Relaxed structures: amorphous Y55Si38Al7 oxide

A learned potential made each cell by melting and quenching, and DFT then relaxed it at 0 K.

A cell of the glass, with its volume free (Al3O64Si14Y21), relaxed in r2SCAN+rVV10:
102
Lattice="11.2579 0 0 0 11.2579 0 0 0 11.2579" pbc="T T T"
Y 0.332 1.34 0.428
O 6.376 5.155 0.431
O 7.561 9.229 0.479
O 3.82 10.366 0.521
Y 5.39 8.868 0.562
Si 10.134 4.442 0.85
O 0.186 5.309 0.949
O 10.721 8.23 0.905
Si 2.247 10.377 1.015
Si 6.396 1.882 1.278
O 10.357 2.9 1.322
O 4.889 2.485 1.408
O 7.552 3.053 1.462
O 2.037 0.594 1.745
Si 7.347 4.709 1.654
O 8.914 5.171 1.742
Y 1.204 7.094 1.691
Y 9.363 9.371 2.017
O 10.338 0.21 2.054
Y 4.49 4.604 2.116
O 1.849 9.327 2.171
O 6.93 0.866 2.404
O 2.984 6.01 2.52
O 5.773 8.329 2.5
Y 9.143 1.861 2.958
O 6.483 4.988 2.973
O 8.323 7.503 2.993
Y 0.875 11.017 3.538
Si 6.993 8.254 3.563
O 0.595 6.903 3.817
O 9.947 3.818 3.919
O 7.657 9.742 3.869
O 10.523 9.479 4.002
Y 9.584 6.054 4.059
O 0.347 1.81 4.181
O 3.84 3.903 4.154
Y 6.306 0.167 4.394
Y 2.488 5.745 4.609
O 8.332 0.978 4.873
Si 11.055 3.159 4.916
O 6.457 7.688 4.965
Al 0.316 8.209 5.008
O 4.648 1.448 5.148
O 4.859 9.966 5.117
Si 4.613 3.055 5.306
O 1.281 9.71 5.411
O 6.112 3.675 5.508
O 0.849 4.279 5.536
O 4.168 6.732 5.546
Y 9.209 10.353 5.629
O 8.379 5.447 5.7
O 10.193 7.463 5.806
Al 4.863 8.357 5.816
Y 6.16 5.816 6.091
O 10.206 2.61 6.192
O 1.563 7.21 6.292
O 3.785 3.284 6.739
Y 8.158 3.461 6.736
Y 4.097 11.247 6.89
O 3.581 8.97 7.049
Al 0.983 10.451 6.969
O 6.582 10.865 6.994
O 10.688 11.207 7.041
O 2.023 0.578 7.232
O 8.412 9.035 7.223
O 5.957 8.121 7.379
Si 2.327 8.077 7.46
Y 0.691 5.505 7.644
Y 9.031 6.9 7.591
Y 0.381 1.965 7.672
Si 6.905 9.393 7.661
O 6.085 2.672 7.911
Si 4.758 3.572 8.033
O 7.53 5.29 7.987
O 10.199 4.219 8.135
O 4.967 5.161 8.127
O 1.284 9.151 8.13
O 2.628 6.858 8.553
O 1.635 3.843 8.68
O 10.876 6.961 8.739
O 8.466 2.44 8.815
O 4.649 0.436 8.97
Y 6.81 0.922 8.971
O 6.923 9.816 9.293
Si 9.693 3.318 9.402
O 4.031 3.128 9.459
O 10.841 2.181 9.743
Y 6.415 5.955 9.655
O 7.982 7.529 9.684
Si 2.574 3.753 9.971
O 9.512 9.814 10.032
Si 3.119 6.793 10.137
Y 0.113 8.663 10.107
Si 8.124 9.062 10.219
O 4.652 7.272 10.402
O 9.385 4.314 10.639
O 2.973 5.212 10.614
Y 3.989 1.188 10.867
O 2.171 2.613 11.035
O 2.093 7.705 10.955
O 1.26 10.557 10.969
O 6.322 1.171 11.079

A cell of the glass, with its volume free (Al2O61Si14Y20), relaxed in r2SCAN+rVV10:
97
Lattice="10.8512 0 0 0 10.8512 0 0 0 10.8512" pbc="T T T"
Si 3.07 8.604 0.132
O 1.693 9.437 0.071
O 6.496 10.492 0.295
O 8.277 5.37 0.47
O 4.73 5.177 0.553
O 6.08 7.921 0.639
O 10.583 7.318 0.854
O 5.255 2.539 1.161
O 10.07 10.29 1.172
Si 0.02 3.367 1.352
O 1.217 4.441 1.363
Y 8.415 7.796 1.436
Al 3.573 2.214 1.537
Y 8.049 0.541 1.674
O 3.479 8.499 1.722
O 0.423 1.86 1.789
O 7.547 3.231 1.913
Si 8.335 4.64 1.907
Y 4.658 6.646 2.136
Si 10.821 0.358 2.339
O 3.629 0.652 2.306
Y 1.073 8.145 2.307
O 9.809 4.113 2.361
Si 6.129 2.653 2.487
O 2.561 6.293 2.666
O 7.654 9.498 2.769
O 2.918 3.221 2.861
O 7.854 5.854 2.852
Al 1.979 4.7 2.984
Y 5.227 10.06 2.954
O 6.45 1.187 3.064
O 1.089 10.347 3.091
O 9.548 0.667 3.309
O 5.628 3.759 3.543
O 9.989 7.876 3.501
O 5.601 7.829 3.794
Y 2.766 1.259 4.278
O 0.769 4.888 4.266
Y 9.15 9.668 4.451
Y 9.289 6.046 4.564
O 4.563 10.704 4.86
O 0.749 2.252 4.954
Si 5.046 4.04 5.03
O 4.782 5.674 4.966
Si 5.837 6.973 5.156
Si 0.249 3.726 5.273
O 3.787 3.095 5.439
O 9.502 3.978 5.499
O 7.338 6.482 5.552
O 2.01 0.166 5.978
O 9.684 0.229 6.184
O 6.081 3.743 6.218
O 0.949 8.639 6.183
O 7.749 9.38 6.331
O 9.861 6.914 6.464
O 5.374 7.83 6.455
O 0.888 3.938 6.795
Y 5.318 10.107 6.778
Si 1.921 9.738 6.914
O 7.152 0.922 7.091
O 1.706 6.374 7.059
Si 0.387 7.41 7.094
Si 8.405 10.709 7.088
Y 0.518 1.467 7.183
Y 7.999 3.689 7.228
O 3.321 9.118 7.406
Y 4.388 2.779 7.626
Si 1.696 4.894 7.803
Y 7.567 7.483 7.9
Y 3.934 7.07 8.041
O 2.362 2.119 8.109
O 3.297 4.77 8.204
O 1.148 10.304 8.227
O 9.529 2.497 8.3
O 4.696 0.764 8.429
O 8.325 5.394 8.526
O 0.137 7.72 8.646
O 8.772 10.457 8.634
O 5.801 6.391 8.706
O 6.346 3.127 8.875
O 6.241 9.161 8.862
O 0.977 4.998 9.226
Y 6.777 0.979 9.305
Y 2.623 0.656 9.643
O 0.218 1.049 9.824
Si 9.84 2.076 9.838
Y 9.983 6.074 9.936
Y 10.459 9.538 9.867
O 8.626 7.935 10.014
Y 6.467 4.941 10.061
O 3.06 7.174 10.199
O 4.223 9.559 10.329
Si 5.854 9.157 10.443
O 8.502 1.575 10.606
Y 2.772 4.744 10.609
O 10.242 3.433 10.713
O 2.872 2.518 10.827

A cell of the glass, with its volume free (Al3O64Si14Y21), relaxed in r2SCAN+rVV10:
102
Lattice="11.1357 0 0 0 11.1357 0 0 0 11.1357" pbc="T T T"
O 7.226 3.928 0.076
O 6.387 6.66 0.318
O 2.498 0.406 0.398
Y 4.728 10.478 0.439
Si 8.03 0.78 0.658
Y 8.56 5.51 1.008
O 3.362 6.358 1.07
O 8.836 7.581 1.149
O 5.011 3.367 1.187
Si 6.573 3.361 1.439
O 0.39 8.97 1.376
O 3.403 8.797 1.529
O 8.767 10.745 1.478
O 7.358 1.908 1.737
Y 3.027 2.497 1.675
O 6.081 9.897 2.008
O 4.22 0.691 2.174
Si 3.795 7.351 2.308
O 0.109 6.709 2.406
Y 7.178 8.183 2.457
O 7.084 4.338 2.627
Y 2.103 10.407 2.559
O 9.847 4.532 2.676
O 1.355 1.431 2.788
Si 10.931 8.28 2.756
O 5.304 7.068 2.879
O 1.363 4.468 2.977
Si 11.132 5.335 3.256
O 9.456 8.625 3.352
Y 8.526 3.052 3.648
O 3.601 3.411 3.706
O 2.975 7.08 3.685
Y 8.999 10.705 3.844
Y 5.435 11.083 3.794
O 0.818 8.898 3.868
O 10.212 1.515 4.1
O 3.533 9.987 4.094
Si 0.706 1.524 4.272
Si 2.257 4.021 4.302
O 7.459 1.119 4.385
O 7.046 9.393 4.536
O 11.058 5.688 4.837
Y 4.668 5.893 4.857
O 1.157 2.951 5.024
O 1.365 0.312 5.083
O 2.566 5.143 5.39
Y 1.639 7.503 5.425
O 6.563 6.977 5.534
Al 2.814 10.596 5.561
O 8.654 3.834 5.668
Si 6.891 8.521 5.909
O 4.315 0.353 5.98
O 9.373 10.567 6.004
Y 8.296 1.637 6.409
Y 10.744 4.018 6.426
O 5.612 4.61 6.401
O 2.45 9.319 6.652
O 3.745 7.004 6.753
O 8.275 8.353 6.81
O 10.855 8.306 6.865
O 10.325 1.98 7.031
O 5.913 9.233 6.989
Si 9.605 9.333 7.012
Y 7.419 5.571 7.139
O 6.033 2.044 7.248
Si 4.716 1.06 7.38
O 1.327 6.324 7.512
O 3.611 2.234 7.623
Al 4.782 3.635 7.584
O 9.824 5.849 7.95
Si 2.916 6.173 7.881
O 3.293 4.636 8.054
Al 11.057 7.141 8.184
Y 3.955 8.928 8.159
O 8.066 0.836 8.359
O 8.473 3.857 8.549
O 9.565 9.88 8.55
O 4.884 11.13 8.6
O 0.038 3.781 8.739
O 6.364 6.526 8.813
Y 7.055 10.122 8.797
Y 10.261 0.924 8.974
O 1.506 0.953 9.076
Y 2.094 3.032 9.092
Si 9.814 4.617 9.111
O 5.386 3.726 9.222
O 3.196 6.917 9.317
Y 7.069 2.446 9.515
O 0.132 7.651 9.821
O 7.885 8.415 9.921
O 2.547 9.616 9.9
O 5.428 8.787 10.002
Si 6.529 7.523 10.085
Si 1.662 10.97 10.251
O 0.098 10.681 10.531
O 9.867 5.142 10.583
O 6.733 0.358 10.825
O 8.989 1.59 10.764
Y 4.616 5.034 10.789
O 2.797 3.678 10.928
Y 9.82 8.98 10.899
Y 1.962 7.742 11.05

A cell of the glass, with its volume free (Al2O63Si15Y20), relaxed in r2SCAN+rVV10:
100
Lattice="10.8854 0 0 0 10.8854 0 0 0 10.8854" pbc="T T T"
O 6.647 1.97 0.011
Y 8.027 3.863 0.124
Si 4.204 4.536 0.268
O 3.21 10.672 0.493
O 5.712 4.802 0.71
Y 6.222 6.954 0.714
O 10.238 3.695 0.827
O 9.475 1.119 0.916
O 8.227 5.993 0.938
Si 10.773 2.182 1.015
Y 2.92 1.724 1.469
Si 10.51 8.959 1.484
Si 6.505 1.948 1.634
O 3.172 4.523 1.56
O 5.694 9.13 1.57
O 4.167 6.95 1.672
O 10.386 7.368 1.697
Y 3.091 8.913 1.783
O 9.079 9.694 1.87
O 7.094 0.493 2.094
O 0.943 9.644 2.057
Si 8.695 0.346 2.189
O 5.038 2.167 2.226
O 7.62 3.018 2.199
O 0.759 1.739 2.274
Si 3.492 5.806 2.597
Y 8.829 6.474 3.047
O 6.736 7.288 2.988
O 2.109 6.515 3.086
Si 6.207 8.827 3.054
O 2.868 2.358 3.544
O 9.177 0.907 3.639
O 4.508 5.297 3.735
O 2.845 10.289 3.674
O 10.11 8.856 4.045
O 7.389 9.566 3.982
Y 0.532 10.802 3.972
O 10.259 5.198 4.15
O 4.915 8.813 4.092
Y 8.766 3.285 4.205
Y 4.806 3.077 4.345
Al 1.019 5.831 4.263
O 7.614 5.063 4.374
Si 4.068 10.133 4.704
O 5.024 0.532 4.771
Si 1.958 2.77 4.799
O 1.878 4.394 4.796
Si 8.752 8.968 4.845
O 0.634 1.925 5.097
O 6.825 2.573 5.102
Y 6.082 6.361 5.19
O 8.301 7.496 5.336
Y 7.092 0.494 5.498
O 0.981 6.695 5.78
O 1.085 10.167 5.935
O 2.986 2.522 6.06
O 8.748 9.973 6.105
O 4.938 4.676 6.213
O 3.719 9.639 6.262
O 9.04 3.446 6.588
Y 9.851 5.713 6.557
Y 2.612 4.966 6.896
O 5.648 7.842 6.958
Y 1.643 0.929 7.131
Y 6.57 3.649 7.145
O 7.586 5.867 7.186
Y 1.044 8.414 7.157
O 6.169 10.282 7.212
Si 4.911 9.222 7.344
O 7.682 1.57 7.537
O 0.522 4.576 7.478
O 10.429 1.241 7.667
Si 9.17 2.262 7.723
Y 7.917 8.609 7.715
O 9.969 7.685 7.934
O 2.542 6.943 8.132
O 5.172 2.392 8.317
O 2.563 3.475 8.561
O 1.358 10.087 8.739
Si 7.692 5.772 8.797
O 4.426 9.508 8.864
O 3.165 0.951 8.967
Si 3.727 2.456 9.029
Y 6.44 0.583 9.158
O 6.77 4.539 9.221
O 9.223 5.295 9.197
O 8.221 10.23 9.201
O 9.252 2.692 9.293
Y 0.421 3.935 9.485
O 7.428 7.214 9.524
Y 10.253 0.086 9.657
Al 2.909 10.074 9.71
Si 2.498 6.778 9.756
O 3.732 5.707 10.103
O 1.077 6.04 10.157
Y 9.926 6.993 10.402
O 2.658 8.238 10.474
O 0.806 1.856 10.572
O 3.917 2.99 10.609
O 10.497 9.09 10.734

A cell of the glass, with its volume free (Al3O64Si14Y21), relaxed in r2SCAN+rVV10:
102
Lattice="10.9974 0 0 0 10.9974 0 0 0 10.9974" pbc="T T T"
O 2.129 3.076 0.108
O 0.945 9.709 0.117
Y 6.556 0.093 0.239
O 2.485 7.632 0.425
Si 9.426 2.365 0.494
O 4.687 1.955 0.57
O 4.904 5.678 0.565
O 7.819 2.036 0.664
Y 2.692 5.373 0.812
O 10.51 1.196 0.856
O 10.752 7.685 1.008
Y 3.008 9.913 1.145
O 8.138 6.494 1.159
Y 9.845 9.979 1.173
O 9.699 3.482 1.688
O 0.837 4.931 1.717
O 6.201 3.919 1.97
O 5.278 8.152 2.028
O 7.391 9.886 1.961
O 5.008 10.791 1.998
Y 0.948 2.699 2.128
O 2.232 0.722 2.191
Y 10.156 5.967 2.34
Y 6.083 6.084 2.597
Si 5.926 9.529 2.578
O 3.036 3.691 2.734
Y 7.834 3.016 2.881
Y 4.347 1.775 2.966
O 2.992 6.322 3.074
O 2.323 9.052 3.135
O 8.836 1.052 3.357
O 10.848 10.291 3.359
O 7.951 5.184 3.648
Al 1.664 10.745 3.722
Si 3.248 4.847 3.91
O 0.586 7.224 3.877
Si 2.18 7.576 3.867
O 6.314 1.896 3.975
Si 10.207 0.64 4.078
O 0.503 1.605 4.068
O 4.84 4.883 4.231
O 5.85 9.779 4.182
O 3.231 0.217 4.422
O 8.563 9.033 4.537
O 10.132 4.698 4.744
O 6.366 7.239 4.688
Y 7.305 0.205 4.958
O 2.237 4.734 5.118
Si 8.657 5.222 5.12
O 2.928 7.71 5.336
Si 7.646 7.98 5.344
O 4.078 2.32 5.417
Y 10.563 8.487 5.442
O 9.618 0.382 5.595
O 1.083 10.166 5.59
O 8.768 6.784 5.65
Si 3.698 0.834 5.824
Y 4.907 8.588 5.822
Y 5.693 3.64 5.874
O 7.841 4.355 6.22
Y 0.547 4.602 6.43
O 4.746 10.765 6.476
O 6.679 1.659 6.631
O 7.063 8.797 6.645
O 0.604 6.899 6.771
O 2.525 0.876 6.988
Al 9.891 1.082 7.148
Si 1.424 10.643 7.093
O 10.376 2.741 7.35
O 4.52 4.706 7.35
O 9.863 8.659 7.528
Y 2.445 7.342 7.723
O 2.12 9.495 7.95
O 0.255 0.349 7.971
O 8.499 0.572 8.041
O 2.008 3.808 8.131
O 10.189 5.395 8.087
O 4.454 8.247 8.07
Si 7.024 1.286 8.161
Al 10.446 7.131 8.32
Y 8.696 4.012 8.393
Si 3.471 4.437 8.513
Y 4.07 10.431 8.622
Y 8.133 9.212 8.711
O 6.19 0.123 8.942
O 6.97 2.643 9.028
Y 0.821 2.24 9.182
O 3.198 5.826 9.348
O 0.835 7.47 9.443
O 4.18 3.372 9.582
O 9.189 7.343 9.654
O 2.824 1.019 9.766
O 7.582 5.22 9.926
O 9.873 2.925 10.034
O 6.833 7.795 10.111
Y 4.739 7.515 10.305
Si 7.984 6.699 10.542
Si 3.448 2.253 10.583
O 4.546 9.696 10.585
O 8.49 10.289 10.566
Y 6.119 3.819 10.872
Si 0.943 8.081 10.955

A cell of the glass, with its volume free (Al3O64Si14Y21), relaxed in r2SCAN+rVV10:
102
Lattice="11.0821 0 0 0 11.0821 0 0 0 11.0821" pbc="T T T"
O 6.906 6.49 0.041
Si 3.773 4.768 0.219
O 7.421 9.047 0.187
O 9.36 0.052 0.297
O 2.229 4.31 0.324
O 1.039 7.071 0.294
O 3.316 9.615 0.348
O 4.261 1.157 0.434
Si 0.176 8.416 0.449
O 10.787 2.569 0.471
Y 5.201 8.096 0.501
Al 8.2 7.498 0.568
Y 0.277 0.364 0.773
O 3.866 6.183 1.036
O 4.779 3.823 1.105
O 6.78 1.908 1.248
Si 3.986 10.816 1.204
Y 7.676 10.763 1.661
O 0.307 9.305 1.784
O 5.399 10.222 1.755
Si 10.3 3.225 1.862
Y 1.697 5.915 2.124
O 10.832 4.708 2.153
O 8.709 7.239 2.222
O 8.732 3.233 2.328
O 3.127 0.254 2.514
O 6.146 7.218 2.516
Y 4.483 2.118 2.573
Si 7.319 2.521 2.686
O 10.942 2.052 2.824
Y 5.005 5.455 2.965
O 9.407 10.72 3.081
O 6.248 3.559 3.325
O 3.17 3.764 3.304
O 0.382 7.222 3.278
Si 7.508 7.712 3.251
O 7.322 9.295 3.419
O 7.182 1.132 3.543
O 3.263 6.916 3.485
Al 0.431 8.996 3.53
O 0.825 10.906 3.748
Y 9.997 5.871 3.945
Si 0.175 1.241 4.157
Si 2.264 3.571 4.638
O 1.079 4.664 4.583
O 8.127 7.077 4.605
O 1.889 8.874 4.609
Si 9.381 10.445 4.648
O 4.457 1.291 4.715
Y 6.071 10.586 4.678
O 1.489 2.036 4.788
Si 3.272 7.907 4.76
O 4.312 9.204 4.826
Y 2.761 10.969 4.809
O 5.317 6.111 4.946
O 10.339 9.142 4.959
O 9.56 3.919 5.123
O 10.08 0.848 5.249
O 8.155 10.311 5.719
O 3.04 3.634 6.044
O 7.267 2.67 6.135
Si 8.339 3.862 6.146
O 7.553 5.255 6.216
O 2.913 7.266 6.214
Si 6.035 5.94 6.317
O 10.59 6.404 6.341
Y 5.006 2.656 6.471
Y 0.789 8.434 6.639
O 5.953 0.352 6.717
Y 0.353 4.276 6.665
Y 8.634 7.432 6.742
Y 8.311 0.931 7.117
O 6.426 7.242 7.211
O 1.551 10.58 7.244
O 5.213 4.931 7.308
O 9.146 3.649 7.604
O 0.668 2.446 7.775
O 9.994 8.45 8.09
Al 0.596 0.745 8.152
Y 3.23 6.257 8.158
Si 5.653 0.227 8.324
O 9.98 0.297 8.274
O 1.374 5.102 8.477
O 5.156 1.81 8.558
O 1.698 7.849 8.554
O 8.588 6.054 8.659
O 4.548 10.281 8.774
O 7.194 0.083 8.925
Si 8.813 4.467 9.038
Y 6.248 5.979 9.208
Y 10.967 6.666 9.255
Y 2.529 9.78 9.347
O 7.423 3.878 9.609
O 4.558 7.335 9.581
Y 9.099 9.896 9.674
O 1.33 0.868 9.824
O 10.208 4.514 9.822
O 4.402 4.583 9.814
Y 0.997 3.242 9.865
O 0.433 9.573 10.41
Y 5.748 2.637 10.515
O 9.781 7.861 10.932
